Relaxed crystal structures

Au2RuTe3 (P63/mmc), relaxed in r2SCAN+rVV10:
{"group": "P6_3/mmc", "cell": {"a": 4.471, "c": 18.453}, "sites": [["Au", "4e", 0, 0, 0.0765], ["Ru", "2c", "1/3", "2/3", 0.25], ["Te", "2d", "1/3", "2/3", 0.75], ["Te", "4f", "1/3", "2/3", 0.1041]]}

Au2RuTe3 (P-31m), relaxed in r2SCAN+rVV10:
{"group": "P-31m", "cell": {"a": 7.479, "c": 5.65}, "sites": [["Ru", "2c", "1/3", "2/3", 0], ["Au", "1a", 0, 0, 0], ["Au", "1b", 0, 0, 0.5], ["Au", "2d", "1/3", "2/3", 0.5], ["Te", "6k", 0.3475, 0, 0.2147]]}

Au2RuTe3 (Pca21), relaxed in r2SCAN+rVV10:
{"group": "Pca2_1", "cell": {"a": 6.534, "b": 12.511, "c": 6.526}, "sites": [["Ru", "4a", 0.5104, 0.1262, 0], ["Te", "4a", 0.3666, 0.0673, 0.3734], ["Te", "4a", 0.6244, 0.1853, 0.6363], ["Te", "4a", 0.4534, 0.3357, 0.0703], ["Au", "4a", 0.0481, 0.374, -0.0036], ["Au", "4a", 0.7386, 0.4661, 0.7673]]}

Au2RuTe3 (Cm), relaxed in r2SCAN+rVV10:
{"group": "Cm", "cell": {"a": 162.06, "b": 4.018, "c": 5.422, "beta": 90.77}, "sites": [["Ru", "2a", 0, 0, 0], ["Te", "2a", 0.4947, 0, 0.2707], ["Te", "2a", 0.505, 0, 0.7153], ["Ru", "2a", 0.5195, 0, 0.5019], ["Te", "2a", 0.0144, 0, 0.2199], ["Te", "2a", 0.0248, 0, 0.7848], ["Ru", "2a", 0.0393, 0, 0.0105], ["Te", "2a", 0.5341, 0, 0.289], ["Te", "2a", 0.5445, 0, 0.732], ["Ru", "2a", 0.559, 0, 0.5184], ["Te", "2a", 0.0538, 0, 0.2358], ["Te", "2a", 0.0642, 0, 0.8011], ["Ru", "2a", 0.0787, 0, 0.0262], ["Te", "2a", 0.5735, 0, 0.3047], ["Te", "2a", 0.5839, 0, 0.7476], ["Ru", "2a", 0.5985, 0, 0.534], ["Te", "2a", 0.0932, 0, 0.2514], ["Te", "2a", 0.1037, 0, 0.8166], ["Ru", "2a", 0.1182, 0, 0.0417], ["Te", "2a", 0.613, 0, 0.3202], ["Te", "2a", 0.6234, 0, 0.7632], ["Ru", "2a", 0.6379, 0, 0.5495], ["Te", "2a", 0.1327, 0, 0.2669], ["Te", "2a", 0.1431, 0, 0.8321], ["Ru", "2a", 0.1576, 0, 0.0572], ["Te", "2a", 0.6524, 0, 0.3357], ["Te", "2a", 0.6628, 0, 0.7787], ["Ru", "2a", 0.6773, 0, 0.565], ["Te", "2a", 0.1721, 0, 0.2824], ["Te", "2a", 0.1825, 0, 0.8476], ["Ru", "2a", 0.1971, 0, 0.0727], ["Te", "2a", 0.6918, 0, 0.3512], ["Te", "2a", 0.7023, 0, 0.7941], ["Ru", "2a", 0.7168, 0, 0.5806], ["Te", "2a", 0.2116, 0, 0.2985], ["Te", "2a", 0.222, 0, 0.8637], ["Ru", "2a", 0.2365, 0, 0.086], ["Te", "2a", 0.7314, 0, 0.3683], ["Te", "2a", 0.7415, 0, 0.8103], ["Te", "2a", 0.2519, 0, 0.254], ["Au", "2a", 0.7569, 0, 0.5643], ["Te", "2a", 0.2649, 0, 0.8163], ["Te", "2a", 0.7739, 0, 0.2487], ["Au", "2a", 0.2803, 0, 0.5617], ["Te", "2a", 0.7864, 0, 0.8826], ["Te", "2a", 0.2958, 0, 0.3165], ["Au", "2a", 0.8031, 0, 0.5793], ["Te", "2a", 0.3102, 0, 0.8481], ["Te", "2a", 0.8193, 0, 0.2775], ["Au", "2a", 0.3254, 0, 0.5901], ["Te", "2a", 0.8323, 0, 0.8977], ["Te", "2a", 0.3408, 0, 0.3315], ["Au", "2a", 0.848, 0, 0.6171], ["Te", "2a", 0.3546, 0, 0.9147], ["Te", "2a", 0.8631, 0, 0.3396], ["Au", "2a", 0.3699, 0, 0.6221], ["Te", "2a", 0.8773, 0, 0.9009], ["Au", "2a", 0.3835, 0, 0.3147], ["Au", "2a", 0.8933, 0, 0.1021], ["Au", "2a", 0.8912, 0, 0.6013], ["Au", "2a", 0.4022, 0, 0.3585], ["Au", "2a", 0.4019, 0, 0.8517], ["Au", "2a", 0.9118, 0, 0.1074], ["Au", "2a", 0.9116, 0, 0.6093], ["Au", "2a", 0.4213, 0, 0.3627], ["Au", "2a", 0.4214, 0, 0.8612], ["Au", "2a", 0.931, 0, 0.1162], ["Au", "2a", 0.9311, 0, 0.6144], ["Au", "2a", 0.4408, 0, 0.3676], ["Au", "2a", 0.4406, 0, 0.8702], ["Au", "2a", 0.9506, 0, 0.1237], ["Au", "2a", 0.9501, 0, 0.6221], ["Au", "2a", 0.4607, 0, 0.3669], ["Au", "2a", 0.4598, 0, 0.8789], ["Au", "2a", 0.9722, 0, 0.1601], ["Au", "2a", 0.9681, 0, 0.6489], ["Au", "2a", 0.4796, 0, 0.4852], ["Te", "2a", 0.9845, 0, 0.8275]]}

Au2RuTe3 (Pm), relaxed in r2SCAN+rVV10:
{"group": "Pm", "cell": {"a": 67.902, "b": 4.046, "c": 6.423, "beta": 90.3}, "sites": [["Ru", "1a", 0, 0, 0], ["Te", "1a", 0.9827, 0, 0.6459], ["Te", "1a", 0.0163, 0, 0.3711], ["Ru", "1b", 0.0385, 0.5, 0.5077], ["Te", "1b", 0.0216, 0.5, 0.8734], ["Te", "1b", 0.0558, 0.5, 0.1417], ["Ru", "1a", 0.0777, 0, 0.0087], ["Te", "1a", 0.0603, 0, 0.6413], ["Te", "1a", 0.0947, 0, 0.3767], ["Ru", "1b", 0.1166, 0.5, 0.5112], ["Te", "1b", 0.0994, 0.5, 0.8766], ["Te", "1b", 0.1337, 0.5, 0.145], ["Ru", "1a", 0.1556, 0, 0.0132], ["Te", "1a", 0.1384, 0, 0.6456], ["Te", "1a", 0.1727, 0, 0.3811], ["Ru", "1b", 0.1946, 0.5, 0.5155], ["Te", "1b", 0.1774, 0.5, 0.8811], ["Te", "1b", 0.2117, 0.5, 0.1494], ["Ru", "1a", 0.2336, 0, 0.0175], ["Te", "1a", 0.2164, 0, 0.6499], ["Te", "1a", 0.2507, 0, 0.3855], ["Ru", "1b", 0.2726, 0.5, 0.5198], ["Te", "1b", 0.2554, 0.5, 0.8855], ["Te", "1b", 0.2897, 0.5, 0.1537], ["Ru", "1a", 0.3116, 0, 0.0218], ["Te", "1a", 0.2944, 0, 0.6542], ["Te", "1a", 0.3287, 0, 0.3898], ["Ru", "1b", 0.3506, 0.5, 0.5241], ["Te", "1b", 0.3334, 0.5, 0.8898], ["Te", "1b", 0.3677, 0.5, 0.1581], ["Ru", "1a", 0.3896, 0, 0.0265], ["Te", "1a", 0.3723, 0, 0.6586], ["Te", "1a", 0.4067, 0, 0.394], ["Ru", "1b", 0.4285, 0.5, 0.5278], ["Te", "1b", 0.4114, 0.5, 0.8936], ["Te", "1b", 0.4458, 0.5, 0.1621], ["Ru", "1a", 0.4679, 0, 0.034], ["Te", "1a", 0.4504, 0, 0.6633], ["Te", "1a", 0.4844, 0, 0.3983], ["Te", "1b", 0.4906, 0.5, 0.9142], ["Au", "1b", 0.5104, 0.5, 0.537], ["Te", "1a", 0.5391, 0, 0.6118], ["Te", "1b", 0.5825, 0.5, 0.5491], ["Au", "1a", 0.6096, 0, 0.5503], ["Te", "1b", 0.6365, 0.5, 0.564], ["Te", "1a", 0.6759, 0, 0.541], ["Au", "1b", 0.7032, 0.5, 0.5661], ["Te", "1a", 0.7317, 0, 0.5379], ["Te", "1b", 0.527, 0.5, 0.1492], ["Au", "1a", 0.5513, 0, 0.0211], ["Te", "1b", 0.5784, 0.5, 0.0458], ["Te", "1a", 0.6153, 0, 0.0624], ["Au", "1b", 0.642, 0.5, 0.0488], ["Te", "1a", 0.6689, 0, 0.059], ["Te", "1b", 0.7063, 0.5, 0.0248], ["Au", "1a", 0.7325, 0, 0.0644], ["Te", "1b", 0.7603, 0.5, 0.1076], ["Au", "1b", 0.7649, 0.5, 0.5311], ["Au", "1a", 0.7728, 0, 0.8302], ["Au", "1a", 0.7921, 0, 0.4289], ["Au", "1b", 0.8018, 0.5, 0.7487], ["Au", "1a", 0.81, 0, 0.0429], ["Au", "1b", 0.8198, 0.5, 0.3339], ["Au", "1a", 0.8301, 0, 0.6392], ["Au", "1b", 0.84, 0.5, 0.9374], ["Au", "1a", 0.8489, 0, 0.2385], ["Au", "1b", 0.8594, 0.5, 0.5386], ["Au", "1a", 0.8691, 0, 0.8358], ["Au", "1b", 0.8782, 0.5, 0.1358], ["Au", "1a", 0.888, 0, 0.4366], ["Au", "1b", 0.8992, 0.5, 0.7358], ["Au", "1a", 0.9072, 0, 0.0303], ["Au", "1b", 0.9166, 0.5, 0.3367], ["Au", "1a", 0.9285, 0, 0.6407], ["Au", "1b", 0.939, 0.5, 0.9189], ["Au", "1a", 0.9435, 0, 0.2325], ["Au", "1b", 0.9584, 0.5, 0.5117], ["Te", "1b", 0.9758, 0.5, 0.1077]]}

Au2RuTe3 (Pm), relaxed in r2SCAN+rVV10:
{"group": "Pm", "cell": {"a": 69.34, "b": 4.032, "c": 6.467, "beta": 92.3}, "sites": [["Ru", "1a", 0, 0, 0], ["Te", "1a", 0.9831, 0, 0.6427], ["Te", "1a", 0.0159, 0, 0.3774], ["Ru", "1b", 0.0377, 0.5, 0.5227], ["Te", "1b", 0.0212, 0.5, 0.8818], ["Te", "1b", 0.0546, 0.5, 0.1633], ["Ru", "1a", 0.0761, 0, 0.0378], ["Te", "1a", 0.0591, 0, 0.6645], ["Te", "1a", 0.0927, 0, 0.4117], ["Ru", "1b", 0.1142, 0.5, 0.5546], ["Te", "1b", 0.0974, 0.5, 0.9134], ["Te", "1b", 0.1309, 0.5, 0.1951], ["Ru", "1a", 0.1524, 0, 0.0709], ["Te", "1a", 0.1356, 0, 0.6973], ["Te", "1a", 0.1691, 0, 0.4446], ["Ru", "1b", 0.1906, 0.5, 0.5874], ["Te", "1b", 0.1738, 0.5, 0.9465], ["Te", "1b", 0.2073, 0.5, 0.228], ["Ru", "1a", 0.2288, 0, 0.1037], ["Te", "1a", 0.212, 0, 0.7302], ["Te", "1a", 0.2455, 0, 0.4775], ["Ru", "1b", 0.267, 0.5, 0.6202], ["Te", "1b", 0.2502, 0.5, 0.9793], ["Te", "1b", 0.2837, 0.5, 0.2609], ["Ru", "1a", 0.3052, 0, 0.1366], ["Te", "1a", 0.2884, 0, 0.763], ["Te", "1a", 0.3219, 0, 0.5103], ["Ru", "1b", 0.3434, 0.5, 0.653], ["Te", "1b", 0.3266, 0.5, 1.0121], ["Te", "1b", 0.3601, 0.5, 0.2938], ["Ru", "1a", 0.3816, 0, 0.1697], ["Te", "1a", 0.3648, 0, 0.7959], ["Te", "1a", 0.3984, 0, 0.5431], ["Ru", "1b", 0.4197, 0.5, 0.6854], ["Te", "1b", 0.403, 0.5, 1.0444], ["Te", "1b", 0.4366, 0.5, 0.3261], ["Ru", "1a", 0.4585, 0, 0.2063], ["Te", "1a", 0.4413, 0, 0.8297], ["Te", "1a", 0.4744, 0, 0.5744], ["Te", "1b", 0.4809, 0.5, 1.0968], ["Au", "1b", 0.4994, 0.5, 0.7225], ["Te", "1a", 0.5266, 0, 0.8106], ["Te", "1b", 0.5171, 0.5, 0.3453], ["Au", "1a", 0.5406, 0, 0.211], ["Te", "1b", 0.5666, 0.5, 0.2718], ["Au", "1b", 0.6009, 0.5, 0.884], ["Te", "1a", 0.5812, 0, 0.702], ["Te", "1a", 0.6223, 0, 1.0439], ["Au", "1a", 0.6027, 0, 0.3796], ["Au", "1a", 0.6593, 0, 0.6897], ["Te", "1b", 0.6387, 0.5, 0.5168], ["Te", "1b", 0.68, 0.5, 0.8599], ["Au", "1b", 0.6595, 0.5, 0.1897], ["Au", "1b", 0.7182, 0.5, 0.5026], ["Te", "1a", 0.6972, 0, 0.3351], ["Te", "1a", 0.7384, 0, 0.6789], ["Au", "1a", 0.7169, 0, 0.001], ["Au", "1a", 0.774, 0, 0.3294], ["Te", "1b", 0.7559, 0.5, 0.1273], ["Te", "1b", 0.794, 0.5, 0.5141], ["Au", "1b", 0.7883, 0.5, -0.0781], ["Au", "1a", 0.8157, 0, -0.0417], ["Au", "1b", 0.824, 0.5, 0.2572], ["Au", "1a", 0.8334, 0, 0.5636], ["Au", "1b", 0.8426, 0.5, 0.8668], ["Au", "1a", 0.8529, 0, 0.1749], ["Au", "1b", 0.8621, 0.5, 0.483], ["Au", "1a", 0.8716, 0, 0.7836], ["Au", "1b", 0.8811, 0.5, 0.0886], ["Au", "1a", 0.8905, 0, 0.3937], ["Au", "1b", 0.9009, 0.5, 0.6983], ["Au", "1a", 0.9092, 0, -0.004], ["Au", "1b", 0.9185, 0.5, 0.3096], ["Au", "1a", 0.9299, 0, 0.6151], ["Au", "1b", 0.94, 0.5, 0.8984], ["Au", "1a", 0.9448, 0, 0.2135], ["Au", "1b", 0.9593, 0.5, 0.5001], ["Te", "1b", 0.9762, 0.5, 0.1006]]}

Au2RuTe3 (Pm), relaxed in r2SCAN+rVV10:
{"group": "Pm", "cell": {"a": 84.922, "b": 4.001, "c": 5.448, "beta": 90.52}, "sites": [["Ru", "1a", 0, 0, 0], ["Te", "1b", 0.9899, 0.5, 0.273], ["Te", "1b", 0.0095, 0.5, 0.7152], ["Ru", "1b", 0.0373, 0.5, 0.4996], ["Te", "1a", 0.0274, 0, 0.2178], ["Te", "1a", 0.0473, 0, 0.7822], ["Ru", "1a", 0.0749, 0, 0.0053], ["Te", "1b", 0.065, 0.5, 0.2851], ["Te", "1b", 0.0849, 0.5, 0.7258], ["Ru", "1b", 0.1126, 0.5, 0.5107], ["Te", "1a", 0.1026, 0, 0.2282], ["Te", "1a", 0.1225, 0, 0.793], ["Ru", "1a", 0.1502, 0, 0.0159], ["Te", "1b", 0.1403, 0.5, 0.2956], ["Te", "1b", 0.1601, 0.5, 0.7364], ["Ru", "1b", 0.1878, 0.5, 0.5212], ["Te", "1a", 0.1779, 0, 0.2387], ["Te", "1a", 0.1978, 0, 0.8035], ["Ru", "1a", 0.2254, 0, 0.0264], ["Te", "1b", 0.2155, 0.5, 0.3063], ["Te", "1b", 0.2354, 0.5, 0.7469], ["Ru", "1b", 0.263, 0.5, 0.5318], ["Te", "1a", 0.2531, 0, 0.2491], ["Te", "1a", 0.273, 0, 0.814], ["Ru", "1a", 0.3007, 0, 0.037], ["Te", "1b", 0.2908, 0.5, 0.317], ["Te", "1b", 0.3106, 0.5, 0.7576], ["Ru", "1b", 0.3383, 0.5, 0.5423], ["Te", "1a", 0.3284, 0, 0.2594], ["Te", "1a", 0.3483, 0, 0.8244], ["Ru", "1a", 0.3759, 0, 0.0473], ["Te", "1b", 0.366, 0.5, 0.3278], ["Te", "1b", 0.3859, 0.5, 0.7682], ["Ru", "1b", 0.4135, 0.5, 0.5531], ["Te", "1a", 0.4037, 0, 0.27], ["Te", "1a", 0.4236, 0, 0.8345], ["Ru", "1a", 0.4508, 0, 0.053], ["Te", "1b", 0.4415, 0.5, 0.3393], ["Te", "1b", 0.4612, 0.5, 0.7704], ["Te", "1a", 0.4807, 0, 0.2035], ["Au", "1b", 0.4991, 0.5, 0.3645], ["Au", "1a", 0.5, 0, 0.8425], ["Te", "1a", 0.5193, 0, 0.4803], ["Te", "1b", 0.5409, 0.5, 0.9313], ["Au", "1a", 0.5603, 0, 0.0683], ["Au", "1b", 0.5601, 0.5, 0.5669], ["Te", "1b", 0.5796, 0.5, 0.2056], ["Te", "1a", 0.6015, 0, 0.6569], ["Au", "1b", 0.6208, 0.5, 0.794], ["Au", "1a", 0.6208, 0, 0.2939], ["Te", "1a", 0.6401, 0, 0.9308], ["Te", "1b", 0.662, 0.5, 0.3844], ["Au", "1a", 0.6814, 0, 0.5208], ["Au", "1b", 0.6812, 0.5, 0.0197], ["Te", "1b", 0.7007, 0.5, 0.6584], ["Te", "1a", 0.7226, 0, 0.1057], ["Au", "1b", 0.742, 0.5, 0.2421], ["Au", "1a", 0.7419, 0, 0.7425], ["Te", "1a", 0.7614, 0, 0.3807], ["Te", "1b", 0.7812, 0.5, 0.798], ["Au", "1a", 0.7993, 0, -0.0239], ["Au", "1b", 0.811, 0.5, 0.6083], ["Te", "1b", 0.8186, 0.5, 0.138], ["Au", "1a", 0.8338, 0, 0.605], ["Au", "1b", 0.8506, 0.5, 0.3687], ["Au", "1b", 0.8492, 0.5, 0.8723], ["Au", "1a", 0.8675, 0, 0.1211], ["Au", "1a", 0.869, 0, 0.6233], ["Au", "1b", 0.8871, 0.5, 0.3746], ["Au", "1b", 0.8865, 0.5, 0.8807], ["Au", "1a", 0.9059, 0, 0.1325], ["Au", "1a", 0.9047, 0, 0.6304], ["Au", "1b", 0.9251, 0.5, 0.372], ["Au", "1b", 0.9231, 0.5, 0.8852], ["Au", "1a", 0.947, 0, 0.1681], ["Au", "1a", 0.9391, 0, 0.6561], ["Au", "1b", 0.9611, 0.5, 0.4921], ["Te", "1a", 0.9704, 0, 0.8339]]}

Au2RuTe3 (P1), relaxed in r2SCAN+rVV10:
{"group": "P1", "cell": {"a": 80.966, "b": 4.025, "c": 5.418, "alpha": 89.96, "beta": 90.77, "gamma": 91.27}, "sites": [["Ru", "1a", 0, 0, 0], ["Te", "1a", 0.99, 0.4954, 0.2709], ["Te", "1a", 0.0103, 0.5047, 0.7168], ["Ru", "1a", 0.0395, 0.5173, 0.5042], ["Te", "1a", 0.0292, 0.0129, 0.2215], ["Te", "1a", 0.05, 0.0219, 0.7865], ["Ru", "1a", 0.079, 0.0348, 0.0129], ["Te", "1a", 0.0686, 0.53, 0.2914], ["Te", "1a", 0.0895, 0.5395, 0.735], ["Ru", "1a", 0.1185, 0.5523, 0.5209], ["Te", "1a", 0.1081, 0.0478, 0.2383], ["Te", "1a", 0.1289, 0.0568, 0.8031], ["Ru", "1a", 0.1579, 0.0698, 0.0287], ["Te", "1a", 0.1475, 0.5651, 0.3072], ["Te", "1a", 0.1684, 0.5746, 0.7507], ["Ru", "1a", 0.1974, 0.5874, 0.5367], ["Te", "1a", 0.187, 0.0829, 0.254], ["Te", "1a", 0.2079, 0.092, 0.8189], ["Ru", "1a", 0.2369, 0.1051, 0.0444], ["Te", "1a", 0.2265, 0.6003, 0.3229], ["Te", "1a", 0.2474, 0.6099, 0.7664], ["Ru", "1a", 0.2764, 0.6228, 0.5524], ["Te", "1a", 0.266, 0.1182, 0.2698], ["Te", "1a", 0.2868, 0.1273, 0.8346], ["Ru", "1a", 0.3158, 0.1405, 0.0602], ["Te", "1a", 0.3054, 0.6357, 0.3387], ["Te", "1a", 0.3263, 0.6453, 0.7821], ["Ru", "1a", 0.3553, 0.6583, 0.5681], ["Te", "1a", 0.3449, 0.1538, 0.2855], ["Te", "1a", 0.3658, 0.1629, 0.8503], ["Ru", "1a", 0.3948, 0.1762, 0.0759], ["Te", "1a", 0.3844, 0.6714, 0.3543], ["Te", "1a", 0.4053, 0.681, 0.7977], ["Ru", "1a", 0.4343, 0.6941, 0.5839], ["Te", "1a", 0.4239, 0.1895, 0.3017], ["Te", "1a", 0.4447, 0.1986, 0.8666], ["Ru", "1a", 0.4737, 0.2119, 0.0898], ["Te", "1a", 0.4635, 0.7072, 0.3718], ["Te", "1a", 0.4838, 0.7166, 0.8146], ["Te", "1a", 0.5045, 0.2262, 0.257], ["Au", "1a", 0.5146, 0.7305, 0.5655], ["Te", "1a", 0.5309, 0.2376, 0.8137], ["Te", "1a", 0.5488, 0.7464, 0.2442], ["Au", "1a", 0.5614, 0.252, 0.5577], ["Te", "1a", 0.5741, 0.7574, 0.8766], ["Te", "1a", 0.5922, 0.267, 0.3119], ["Au", "1a", 0.6071, 0.772, 0.5812], ["Te", "1a", 0.6203, 0.2756, 0.8673], ["Te", "1a", 0.6382, 0.7934, 0.2971], ["Au", "1a", 0.6505, 0.294, 0.5908], ["Te", "1a", 0.6655, 0.792, 0.8737], ["Au", "1a", 0.6781, 0.3589, 0.2963], ["Au", "1a", 0.6973, 0.8718, 0.0786], ["Au", "1a", 0.6939, 0.872, 0.5791], ["Au", "1a", 0.7155, 0.3755, 0.3341], ["Au", "1a", 0.7148, 0.3792, 0.8284], ["Au", "1a", 0.7346, 0.8849, 0.0839], ["Au", "1a", 0.7343, 0.8845, 0.586], ["Au", "1a", 0.7538, 0.3936, 0.34], ["Au", "1a", 0.754, 0.3931, 0.8384], ["Au", "1a", 0.7731, 0.9021, 0.0934], ["Au", "1a", 0.7735, 0.9025, 0.5926], ["Au", "1a", 0.7927, 0.411, 0.3462], ["Au", "1a", 0.7925, 0.4112, 0.8479], ["Au", "1a", 0.8123, 0.9198, 0.101], ["Au", "1a", 0.8119, 0.9196, 0.6017], ["Au", "1a", 0.8316, 0.4285, 0.3503], ["Au", "1a", 0.8315, 0.4279, 0.8612], ["Au", "1a", 0.8544, 0.9386, 0.1177], ["Au", "1a", 0.8481, 0.9355, 0.6141], ["Au", "1a", 0.8698, 0.4453, 0.4308], ["Te", "1a", 0.8804, 0.9496, 0.7813], ["Te", "1a", 0.899, 0.4568, 0.1767], ["Au", "1a", 0.9131, 0.9629, 0.4537], ["Te", "1a", 0.9275, 0.4691, 0.727], ["Te", "1a", 0.945, 0.976, 0.1646], ["Au", "1a", 0.9585, 0.4819, 0.4688], ["Te", "1a", 0.9702, 0.987, 0.7977]]}

Au2RuTe3 (C2/c), relaxed in r2SCAN+rVV10:
{"group": "C2/c", "cell": {"a": 50.937, "b": 6.51, "c": 6.529, "beta": 91.52}, "sites": [["Au", "8f", 0.0135, 0.1881, 0.4299], ["Au", "8f", 0.032, 0.4439, 0.1179], ["Au", "8f", 0.0731, 0.3756, 0.4187], ["Au", "8f", 0.0941, 0.2451, 0.7915], ["Ru", "8f", 0.1559, 0.2539, 0.3034], ["Ru", "8f", 0.2177, 0.2497, 0.8209], ["Te", "8f", 0.0408, 0.1805, 0.8067], ["Te", "8f", 0.1065, 0.1599, 0.201], ["Te", "8f", 0.1412, 0.3832, 0.6619], ["Te", "8f", 0.1704, 0.1213, 0.9305], ["Te", "8f", 0.2034, 0.3775, 0.4417], ["Te", "8f", 0.2335, 0.1161, 0.1845]]}

Au2RuTe3 (C2/c), no spin, relaxed in r2SCAN+rVV10:
{"group": "C2/c", "cell": {"a": 76.663, "b": 6.501, "c": 6.566, "beta": 87.17}, "sites": [["Te", "8f", 0.0156, 0.2082, 0.4765], ["Au", "8f", 0.0273, 0.4736, 0.1842], ["Au", "8f", 0.0312, 0.1589, 0.8842], ["Au", "8f", 0.0527, 0.1701, 0.2126], ["Au", "8f", 0.0621, 0.4472, 0.8949], ["Te", "8f", 0.0697, 0.186, 0.5875], ["Au", "8f", 0.0896, 0.3687, 0.1706], ["Au", "8f", 0.1046, 0.2502, 0.5364], ["Te", "8f", 0.1127, 0.1593, 0.9398], ["Te", "8f", 0.1357, 0.3836, 0.3815], ["Ru", "8f", 0.1455, 0.2537, 0.016], ["Te", "8f", 0.1551, 0.1218, 0.634], ["Te", "8f", 0.1771, 0.3778, 0.1267], ["Ru", "8f", 0.1866, 0.2497, 0.4975], ["Te", "8f", 0.1967, 0.1158, 0.8506], ["Te", "8f", 0.2194, 0.384, 0.4711], ["Ru", "8f", 0.2291, 0.2499, 0.8287], ["Te", "8f", 0.2383, 0.1161, 0.1863]]}
